Relaxed structures: P-4m2 AlInP2(112) [zincblende (110)] on Pbcn CaNb2O6(100)

2 cells of AlInP2(112) on 3 of CaNb2O6(100), with [1-10] along [010]; the film is strained by +1.4% and −2.6% in the plane and +0.1% along its normal. The learned potential PET-MAD placed the film on the substrate, for up to three pairs of terminations. DFT then relaxed up to 6 Å on each side of the interface, with the rest of the substrate held and the rest of the film rigid, and the same atoms of each slab alone.

The strained slab of P-4m2 AlInP2(112) [zincblende (110)] alone (18 Al, 18 In and 36 P atoms), relaxed in r2SCAN+rVV10:
72
Lattice="0 5.7365 0 -15.6189 0 0 0 0 30.24" pbc="T T F"
P -12.888 2.736 6.787
P -5.079 2.736 6.787
P -8.781 2.963 6.978
P -0.971 2.962 6.979
In -10.797 1.611 7.496
In -2.988 1.611 7.496
Al -14.773 1.666 7.562
Al -6.965 1.666 7.562
In -12.788 4.082 8.965
Al -8.88 4.109 9.042
In -4.979 4.082 8.965
Al -1.071 4.109 9.042
P -14.827 5.566 9.012
P -7.017 5.566 9.012
P -10.749 5.547 9.225
P -2.94 5.547 9.226
P -8.962 2.705 10.998
P -1.152 2.705 10.998
In -14.72 1.24 11.132
In -6.911 1.24 11.132
Al -10.84 1.259 11.129
Al -3.03 1.258 11.129
P -12.695 2.734 11.16
P -4.885 2.734 11.16
P -10.919 5.564 13.019
P -3.11 5.564 13.019
Al -12.779 4.105 13.108
In -8.882 4.093 13.115
Al -4.97 4.105 13.108
In -1.073 4.093 13.115
P -14.645 5.552 13.205
P -6.836 5.552 13.205
P -12.861 2.696 15.026
P -5.051 2.696 15.026
Al -14.721 1.237 15.115
In -10.824 1.224 15.122
Al -6.911 1.237 15.115
In -3.014 1.224 15.122
P -8.777 2.684 15.212
P -0.968 2.684 15.212
P -14.802 5.564 17.033
P -6.993 5.564 17.033
In -12.765 4.093 17.129
Al -8.853 4.105 17.122
In -4.956 4.093 17.129
Al -1.043 4.105 17.122
P -10.719 5.552 17.219
P -2.909 5.552 17.219
In -14.723 1.243 19.105
In -6.913 1.243 19.105
Al -10.796 1.258 19.099
Al -2.986 1.258 19.099
P -8.94 2.734 19.069
P -1.13 2.734 19.069
P -12.672 2.705 19.245
P -4.863 2.705 19.245
P -10.88 5.544 21.002
P -3.071 5.544 21.002
Al -12.757 4.118 21.194
Al -4.948 4.118 21.194
P -14.613 5.577 21.226
P -6.804 5.577 21.226
In -8.835 4.088 21.255
In -1.026 4.088 21.255
In -10.827 1.61 22.71
In -3.017 1.61 22.71
Al -14.664 1.671 22.687
Al -6.854 1.671 22.687
P -12.836 2.952 23.253
P -5.026 2.952 23.253
P -8.748 2.742 23.436
P -0.939 2.742 23.436
